Relaxed structures from a DFT study of the bcc Mo(110) / 4 atomic planes of bcc Ta(110) / hcp Ru(0001) junction

They can include metastable forms and reference structures, such as a clean host or a free molecule. Learned potentials proposed many of the starting structures, and made any amorphous part.

The stack (Mo25Ru30Ta20), relaxed in r2SCAN under constraints:
75
Lattice="5.3407 0 0 -1.4361 6.8783 0 0 0 43" pbc="T T F"
Mo 1.459 0.688 6.5
Mo 4.376 2.063 6.5
Mo 1.952 3.439 6.5
Mo -0.471 4.815 6.5
Mo 2.446 6.191 6.5
Mo 0 0 8.683
Mo 2.917 1.376 8.683
Mo 0.494 2.751 8.683
Mo 3.411 4.127 8.683
Mo 0.987 5.503 8.683
Mo 1.458 0.687 10.874
Mo 4.375 2.063 10.874
Mo 1.952 3.439 10.874
Mo -0.472 4.814 10.874
Mo 2.445 6.19 10.874
Mo 2.916 1.374 13.06
Mo 0.493 2.75 13.059
Mo 3.41 4.125 13.059
Mo 0.986 5.502 13.06
Mo 3.903 6.877 13.059
Mo 1.457 0.686 15.218
Mo 4.375 2.061 15.218
Mo 1.951 3.437 15.218
Mo -0.472 4.813 15.217
Mo 2.445 6.188 15.217
Ta 5.338 0.001 17.471
Ta 2.915 1.375 17.468
Ta 0.491 2.751 17.471
Ta 3.408 4.127 17.469
Ta 0.985 5.502 17.468
Ta 1.459 0.686 19.87
Ta 4.372 2.062 19.872
Ta 1.944 3.442 19.87
Ta -0.477 4.816 19.862
Ta 2.445 6.19 19.867
Ta 3.39 4.124 22.236
Ta 2.925 1.379 22.256
Ta 0.484 2.754 22.262
Ta 0.989 5.511 22.252
Ta 3.902 6.871 22.26
Ta 1.867 3.413 24.631
Ta 1.497 0.632 24.659
Ta 4.431 2.107 24.666
Ta -0.528 4.823 24.674
Ta 2.469 6.202 24.671
Ru 2.751 3.828 26.942
Ru 3.939 1.44 27.036
Ru 1.315 1.583 26.994
Ru 0.019 3.748 26.996
Ru 1.24 6.031 26.964
Ru 3.976 6.135 26.987
Ru 1.33 4.539 29.14
Ru -0.047 6.85 29.15
Ru -0.003 2.248 29.173
Ru 2.68 2.264 29.154
Ru 4.006 4.558 29.15
Ru 2.614 6.825 29.154
Ru 1.353 1.496 31.295
Ru 4.023 1.491 31.301
Ru -0.009 3.788 31.287
Ru 2.663 3.794 31.288
Ru 1.286 6.08 31.288
Ru 3.961 6.081 31.288
Ru 0.012 2.258 33.44
Ru 2.683 2.258 33.44
Ru 1.314 4.551 33.44
Ru 3.984 4.551 33.44
Ru -0.055 6.843 33.44
Ru 2.615 6.843 33.44
Ru 1.353 1.497 35.591
Ru 4.023 1.497 35.591
Ru -0.016 3.79 35.591
Ru 2.654 3.79 35.591
Ru 1.285 6.083 35.591
Ru 3.956 6.083 35.591

The stack (Mo25Ru30Ta20), relaxed in r2SCAN under constraints:
75
Lattice="5.3407 0 0 -1.4361 6.8783 0 0 0 43" pbc="T T F"
Mo 1.459 0.688 6.5
Mo 4.376 2.063 6.5
Mo 1.952 3.439 6.5
Mo -0.471 4.815 6.5
Mo 2.446 6.191 6.5
Mo 0 0 8.683
Mo 2.917 1.376 8.683
Mo 0.494 2.751 8.683
Mo 3.411 4.127 8.683
Mo 0.987 5.503 8.683
Mo 1.458 0.689 10.873
Mo 4.375 2.065 10.874
Mo 1.952 3.44 10.874
Mo -0.472 4.816 10.873
Mo 2.445 6.192 10.874
Mo 0 0 13.058
Mo 2.918 1.376 13.058
Mo 0.494 2.751 13.057
Mo 3.411 4.127 13.058
Mo 0.988 5.503 13.058
Mo 1.46 0.687 15.215
Mo 4.377 2.063 15.214
Mo 1.953 3.439 15.215
Mo -0.469 4.814 15.215
Mo 2.447 6.19 15.215
Ta 5.339 0.001 17.466
Ta 2.916 1.375 17.465
Ta 0.493 2.752 17.467
Ta 3.41 4.127 17.465
Ta 0.986 5.503 17.468
Ta 1.455 0.69 19.861
Ta 4.374 2.064 19.864
Ta 1.954 3.438 19.864
Ta -0.47 4.813 19.866
Ta 2.443 6.194 19.867
Ta 3.422 4.13 22.243
Ta 3.886 6.874 22.238
Ta 2.918 1.386 22.253
Ta 0.489 2.743 22.255
Ta 0.986 5.505 22.256
Ta 2.372 6.154 24.637
Ta 1.401 0.708 24.663
Ta 4.379 2.069 24.669
Ta 1.995 3.398 24.664
Ta -0.392 4.85 24.651
Ru 3.054 1.981 26.969
Ru 0.45 2.085 26.975
Ru 4.286 4.273 26.997
Ru 1.678 4.402 26.99
Ru 0.395 6.577 26.988
Ru 3.1 6.679 26.98
Ru 0.474 0.511 29.147
Ru 3.134 0.496 29.139
Ru 1.76 2.808 29.144
Ru 4.424 2.788 29.14
Ru 0.363 5.081 29.167
Ru 3.049 5.096 29.15
Ru 0.427 2.037 31.28
Ru 3.093 2.038 31.281
Ru 1.722 4.33 31.287
Ru 4.393 4.326 31.295
Ru 0.364 6.621 31.283
Ru 3.034 6.628 31.287
Ru 0.451 0.507 33.434
Ru 3.122 0.507 33.434
Ru 1.753 2.799 33.434
Ru 4.423 2.799 33.434
Ru 0.384 5.092 33.434
Ru 3.054 5.092 33.434
Ru 0.423 2.039 35.585
Ru 3.093 2.039 35.585
Ru 1.724 4.331 35.585
Ru 4.395 4.331 35.585
Ru 0.356 6.624 35.585
Ru 3.026 6.624 35.585

The stack (Mo25Ru30Ta20), relaxed in r2SCAN under constraints:
75
Lattice="5.3407 0 0 -1.4361 6.8783 0 0 0 43" pbc="T T F"
Mo 1.459 0.688 6.5
Mo 4.376 2.063 6.5
Mo 1.952 3.439 6.5
Mo -0.471 4.815 6.5
Mo 2.446 6.191 6.5
Mo 0 0 8.683
Mo 2.917 1.376 8.683
Mo 0.494 2.751 8.683
Mo 3.411 4.127 8.683
Mo 0.987 5.503 8.683
Mo 1.459 0.688 10.874
Mo 4.376 2.064 10.875
Mo 1.953 3.439 10.874
Mo -0.471 4.815 10.875
Mo 2.446 6.191 10.875
Mo 0 0.001 13.06
Mo 2.918 1.377 13.06
Mo 0.494 2.752 13.06
Mo 3.411 4.128 13.06
Mo 0.987 5.503 13.059
Mo 1.46 0.687 15.218
Mo 4.377 2.063 15.218
Mo 1.954 3.438 15.218
Mo -0.47 4.814 15.218
Mo 2.447 6.191 15.218
Ta 0.001 0.001 17.469
Ta 2.918 1.377 17.472
Ta 0.494 2.752 17.47
Ta 3.412 4.128 17.469
Ta 0.989 5.505 17.472
Ta 1.459 0.687 19.872
Ta 4.372 2.068 19.871
Ta 1.95 3.442 19.864
Ta -0.469 4.816 19.869
Ta 2.45 6.19 19.871
Ta 0.477 2.749 22.238
Ta 0.014 0.004 22.256
Ta 2.913 1.378 22.263
Ta 3.417 4.136 22.254
Ta 0.988 5.495 22.261
Ta 4.296 2.035 24.633
Ta 1.524 0.729 24.668
Ta 1.899 3.449 24.675
Ta -0.447 4.824 24.673
Ta 2.492 6.137 24.662
Ru -0.189 2.471 26.949
Ru 0.995 0.079 27.033
Ru 3.715 0.221 26.994
Ru 2.423 2.388 26.998
Ru 3.645 4.67 26.968
Ru 1.039 4.775 26.987
Ru 3.732 3.179 29.142
Ru 2.399 0.888 29.175
Ru 5.081 0.904 29.156
Ru 1.068 3.198 29.152
Ru -0.323 5.466 29.154
Ru 2.355 5.491 29.151
Ru 1.084 0.132 31.303
Ru 3.755 0.137 31.296
Ru -0.275 2.434 31.291
Ru 2.394 2.428 31.289
Ru 1.023 4.721 31.289
Ru 3.688 4.721 31.289
Ru 2.415 0.898 33.442
Ru 5.085 0.898 33.442
Ru 1.046 3.191 33.442
Ru 3.716 3.191 33.442
Ru -0.323 5.484 33.442
Ru 2.348 5.484 33.442
Ru 1.085 0.138 35.593
Ru 3.755 0.138 35.593
Ru -0.284 2.43 35.593
Ru 2.386 2.43 35.593
Ru 1.017 4.723 35.593
Ru 3.688 4.723 35.593

The stack (Mo25Ru30Ta20), relaxed in r2SCAN under constraints:
75
Lattice="5.3407 0 0 -1.4361 6.8783 0 0 0 43" pbc="T T F"
Mo 1.459 0.688 6.5
Mo 4.376 2.063 6.5
Mo 1.952 3.439 6.5
Mo -0.471 4.815 6.5
Mo 2.446 6.191 6.5
Mo 0 0 8.683
Mo 2.917 1.376 8.683
Mo 0.494 2.751 8.683
Mo 3.411 4.127 8.683
Mo 0.987 5.503 8.683
Mo 1.458 0.689 10.874
Mo 4.375 2.064 10.874
Mo 1.952 3.44 10.874
Mo -0.472 4.816 10.874
Mo 2.446 6.192 10.874
Mo 0 0 13.06
Mo 2.917 1.376 13.059
Mo 0.494 2.751 13.059
Mo 3.411 4.127 13.059
Mo 0.988 5.503 13.058
Mo 1.459 0.689 15.216
Mo 4.376 2.065 15.217
Mo 1.952 3.441 15.217
Mo -0.471 4.815 15.217
Mo 2.446 6.192 15.217
Ta 0.002 -0.001 17.467
Ta 2.919 1.375 17.468
Ta 0.495 2.75 17.47
Ta 3.412 4.127 17.467
Ta 0.989 5.501 17.471
Ta 1.462 0.685 19.863
Ta 4.382 2.059 19.868
Ta 1.955 3.439 19.87
Ta -0.472 4.814 19.871
Ta 2.446 6.189 19.868
Ta 2.937 1.378 22.234
Ta 0.504 2.747 22.26
Ta 3.403 4.122 22.258
Ta 0.992 5.51 22.265
Ta 3.901 6.866 22.254
Ta 4.464 2.089 24.623
Ta 1.512 0.679 24.674
Ta 1.902 3.395 24.671
Ta -0.507 4.868 24.661
Ta 2.424 6.183 24.673
Ru 3.563 1.669 26.896
Ru 3.658 6.355 26.941
Ru 0.964 1.756 26.972
Ru -0.323 3.911 26.966
Ru 2.404 4.069 27.02
Ru 0.923 6.237 26.967
Ru 4.994 0.968 29.146
Ru 2.301 0.937 29.152
Ru 3.642 3.239 29.158
Ru 0.998 3.258 29.185
Ru -0.402 5.528 29.155
Ru 2.27 5.565 29.165
Ru 1.006 0.19 31.325
Ru 3.677 0.194 31.334
Ru -0.361 2.483 31.343
Ru 2.313 2.483 31.336
Ru 0.942 4.78 31.335
Ru 3.615 4.776 31.34
Ru 2.335 0.954 33.461
Ru 5.005 0.954 33.461
Ru 0.966 3.247 33.461
Ru 3.636 3.247 33.461
Ru -0.403 5.539 33.461
Ru 2.267 5.539 33.461
Ru 1.004 0.193 35.611
Ru 3.675 0.193 35.611
Ru -0.364 2.486 35.611
Ru 2.306 2.486 35.611
Ru 0.937 4.779 35.611
Ru 3.608 4.779 35.611

One of the parted halves (Mo25), relaxed in r2SCAN with the first 10 atoms held:
25
Lattice="5.3407 0 0 -1.4361 6.8783 0 0 0 43" pbc="T T F"
Mo 1.459 0.688 6.5
Mo 4.376 2.063 6.5
Mo 1.952 3.439 6.5
Mo -0.471 4.815 6.5
Mo 2.446 6.191 6.5
Mo 0 0 8.683
Mo 2.917 1.376 8.683
Mo 0.494 2.751 8.683
Mo 3.411 4.127 8.683
Mo 0.987 5.503 8.683
Mo 1.458 0.688 10.872
Mo 4.375 2.063 10.872
Mo 1.952 3.439 10.872
Mo -0.471 4.815 10.873
Mo 2.446 6.19 10.872
Mo 5.34 0 13.081
Mo 2.917 1.376 13.08
Mo 0.494 2.751 13.08
Mo 3.411 4.127 13.081
Mo 0.987 5.503 13.081
Mo 1.458 0.689 15.137
Mo 4.375 2.062 15.136
Mo 1.951 3.437 15.136
Mo -0.472 4.814 15.135
Mo 2.445 6.192 15.136

One of the parted halves (Ru30Ta20), relaxed in r2SCAN with the first 12 atoms held:
50
Lattice="5.3407 0 0 -1.4361 6.8783 0 0 0 43" pbc="T T F"
Ru 2.415 0.898 33.442
Ru 5.085 0.898 33.442
Ru 1.046 3.191 33.442
Ru 3.716 3.191 33.442
Ru -0.323 5.484 33.442
Ru 2.348 5.484 33.442
Ru 1.085 0.138 35.593
Ru 3.755 0.138 35.593
Ru -0.284 2.43 35.593
Ru 2.386 2.43 35.593
Ru 1.017 4.723 35.593
Ru 3.688 4.723 35.593
Ta 2.937 1.363 17.555
Ta 0.519 2.739 17.553
Ta 3.433 4.114 17.552
Ta 1.007 5.493 17.556
Ta -1.419 6.866 17.551
Ta 1.479 0.675 19.879
Ta 4.394 2.054 19.877
Ta 1.971 3.429 19.871
Ta -0.45 4.803 19.875
Ta 2.469 6.179 19.877
Ta 0.498 2.735 22.235
Ta 3.436 4.124 22.247
Ta -1.403 6.87 22.25
Ta 2.936 1.367 22.257
Ta 1.008 5.484 22.254
Ta 4.317 2.022 24.638
Ta 1.549 0.714 24.665
Ta 1.916 3.438 24.675
Ta -0.431 4.811 24.671
Ta 2.514 6.128 24.665
Ru 0.988 0.08 27.027
Ru 3.711 0.217 26.998
Ru 2.423 2.388 26.998
Ru -0.193 2.473 26.962
Ru 3.647 4.667 26.969
Ru 1.039 4.775 26.986
Ru 3.731 3.179 29.143
Ru 2.395 0.888 29.174
Ru 5.08 0.904 29.155
Ru 1.069 3.198 29.154
Ru -0.324 5.466 29.153
Ru 2.355 5.491 29.151
Ru 1.083 0.131 31.304
Ru 3.754 0.137 31.297
Ru -0.275 2.434 31.292
Ru 2.394 2.427 31.29
Ru 1.022 4.721 31.29
Ru 3.688 4.721 31.29

One of the parted halves (Mo25Ta20), relaxed in r2SCAN with the first 10 atoms held:
45
Lattice="5.3407 0 0 -1.4361 6.8783 0 0 0 43" pbc="T T F"
Mo 1.459 0.688 6.5
Mo 4.376 2.063 6.5
Mo 1.952 3.439 6.5
Mo -0.471 4.815 6.5
Mo 2.446 6.191 6.5
Mo 0 0 8.683
Mo 2.917 1.376 8.683
Mo 0.494 2.751 8.683
Mo 3.411 4.127 8.683
Mo 0.987 5.503 8.683
Mo 1.459 0.688 10.874
Mo 4.376 2.064 10.874
Mo 1.953 3.439 10.874
Mo -0.471 4.815 10.874
Mo 2.446 6.19 10.874
Mo 0 0 13.059
Mo 2.918 1.376 13.059
Mo 0.494 2.751 13.059
Mo 3.411 4.127 13.059
Mo 0.988 5.503 13.059
Mo 1.46 0.688 15.219
Mo 4.377 2.064 15.219
Mo 1.953 3.439 15.219
Mo -0.47 4.815 15.219
Mo 2.447 6.191 15.219
Ta 0.001 0 17.47
Ta 2.918 1.376 17.47
Ta 0.495 2.751 17.47
Ta 3.412 4.127 17.47
Ta 0.988 5.502 17.47
Ta 1.461 0.687 19.876
Ta 4.377 2.064 19.876
Ta 1.953 3.439 19.876
Ta -0.47 4.815 19.875
Ta 2.448 6.19 19.875
Ta 0.002 0.001 22.256
Ta 2.919 1.376 22.256
Ta 0.494 2.752 22.256
Ta 3.412 4.127 22.255
Ta 0.989 5.503 22.255
Ta 1.461 0.69 24.575
Ta 4.376 2.065 24.576
Ta 1.951 3.441 24.575
Ta -0.471 4.817 24.574
Ta 2.448 6.192 24.574

One of the parted halves (Ru30), relaxed in r2SCAN with the first 12 atoms held:
30
Lattice="5.3407 0 0 -1.4361 6.8783 0 0 0 43" pbc="T T F"
Ru 2.415 0.898 33.442
Ru 5.085 0.898 33.442
Ru 1.046 3.191 33.442
Ru 3.716 3.191 33.442
Ru -0.323 5.484 33.442
Ru 2.348 5.484 33.442
Ru 1.085 0.138 35.593
Ru 3.755 0.138 35.593
Ru -0.284 2.43 35.593
Ru 2.386 2.43 35.593
Ru 1.017 4.723 35.593
Ru 3.688 4.723 35.593
Ru 1.015 4.726 27.05
Ru 1.082 0.138 27.05
Ru 3.75 0.141 27.051
Ru -0.287 2.432 27.051
Ru 2.382 2.433 27.05
Ru 3.683 4.725 27.051
Ru 2.414 0.898 29.127
Ru 5.085 0.899 29.128
Ru 1.046 3.191 29.128
Ru 3.716 3.191 29.127
Ru -0.323 5.484 29.129
Ru 2.347 5.484 29.127
Ru 1.089 0.135 31.293
Ru 3.759 0.135 31.293
Ru -0.28 2.428 31.293
Ru 2.391 2.428 31.292
Ru 1.022 4.721 31.293
Ru 3.692 4.721 31.293
